Relaxed point defects in Cu2CdGeTeS3 (Cm)

Each is one defect in a periodic cell, named by the atoms that it adds and removes. Nearby atoms may have rearranged, and its site needn't be the most stable one. Unless it was free, the lattice is the bulk crystal's, which may come from another functional.

K in place of one Cd atom (Cd5Cu12Ge6KS18Te6, charge -1), loosely relaxed in r2SCAN:
48
Lattice="3.8807 -7.9938 -5.4292 4.1509 -7.9938 5.4243 -8.0316 -7.9938 0.0049" pbc="T T T"
S -2.234 -13.397 -4.55
S 1.812 -9.791 -4.247
K -1.677 -15.982 -3.485
Cd 2.005 -11.991 -2.918
Ge -2.219 -11.88 -2.946
Ge 1.804 -7.993 -2.815
S 4.075 -12.045 -1.454
S -3.918 -12.019 -1.443
S 0.038 -8.008 -1.386
Te 3.892 -8.032 -1.406
Te -0.298 -19.981 -1.33
S 0.186 -16.004 -1.261
Te 3.896 -15.973 -1.31
Te -0.249 -11.979 -1.297
Te -4.238 -7.988 -1.257
Te -0.264 -4.011 -1.29
Cu -4.008 -13.856 -0.055
Cu 4.057 -10.211 -0.051
Cu -0.088 -22.188 0.002
Cu 3.997 -18.167 0.007
Cu -0.017 -14.165 0.026
Cu 4.003 -13.785 0.041
Cu -3.978 -10.248 0.024
Cu -0.029 -9.79 0.049
Cu 0.01 -6.22 0.048
Cu -3.98 -5.724 0.033
Cu -0.104 -1.792 0.026
Cu 0.004 -17.818 0.068
S -6.117 -10.564 0.871
S -2.023 -14.193 1.144
S 1.968 -13.77 1.121
S 2.021 -10.23 1.074
S 2.029 -5.969 1.122
S 2.016 -18.015 1.172
S -2.033 -17.805 1.163
S 5.986 -14.182 1.185
S -2.043 -9.783 1.2
S -2.025 -6.205 1.176
Ge 1.897 -4.109 2.449
Cd -1.86 -19.984 2.543
Cd 2.162 -15.881 2.528
Cd -1.896 -12.005 2.52
Ge 1.924 -11.986 2.516
Cd 2.232 -8.104 2.456
Ge -2.082 -15.99 2.553
Ge -2.066 -7.987 2.653
S -3.801 -16.006 4.048
S 0.196 -11.966 3.98

K in place of one Cd atom (Cd5Cu12Ge6KS18Te6, charge +1), relaxed in r2SCAN:
48
Lattice="3.8807 -7.9938 -5.4292 4.1509 -7.9938 5.4243 -8.0316 -7.9938 0.0049" pbc="T T T"
S 1.743 -9.739 -4.39
S -1.353 -14.093 -3.616
Cd 2.063 -11.881 -2.998
Ge 1.716 -7.979 -2.93
Ge -1.985 -11.993 -2.646
S -0.057 -14.754 -2.054
K -1.413 -17.241 -1.986
S 4.103 -12.007 -1.485
Te 3.785 -7.956 -1.535
S -0.033 -7.929 -1.522
S -3.866 -12.033 -1.412
Te -0.162 -3.93 -1.415
Te -0.163 -20.177 -1.325
Te 3.565 -15.994 -1.271
Te -4.297 -7.985 -1.298
Te -0.025 -11.541 -1.144
Cu -0.656 -22.447 -0.412
Cu 0.207 -6.139 -0.205
Cu 3.967 -18.258 -0.062
Cu -4.056 -13.861 -0.082
Cu 3.925 -13.765 -0.067
Cu 3.884 -10.122 -0.133
Cu -4.045 -10.212 -0.02
Cu -3.867 -5.742 0.016
Cu -0.079 -13.754 0.104
Cu -0.067 -1.865 0.146
Cu -0.076 -9.41 0.225
Cu -0.102 -18.452 0.614
S -1.765 -5.965 0.887
S -6.083 -10.525 0.952
S -2.127 -17.747 1.088
S -2.08 -14.136 1.069
S 5.851 -14.146 1.121
S 1.936 -13.826 1.103
S 1.972 -10.175 1.136
S 2.042 -6.044 1.111
S 2.036 -18.368 1.193
S -2.162 -9.63 1.173
Ge -2.074 -7.651 2.308
Cd -1.834 -11.92 2.41
Ge 1.914 -4.214 2.414
Cd -1.749 -19.977 2.467
Cd 2.039 -16.034 2.455
Ge -2.127 -15.927 2.497
Ge 1.941 -12.02 2.496
Cd 2.023 -8.101 2.605
S 0.182 -12.024 3.949
S 4.171 -8.211 3.963
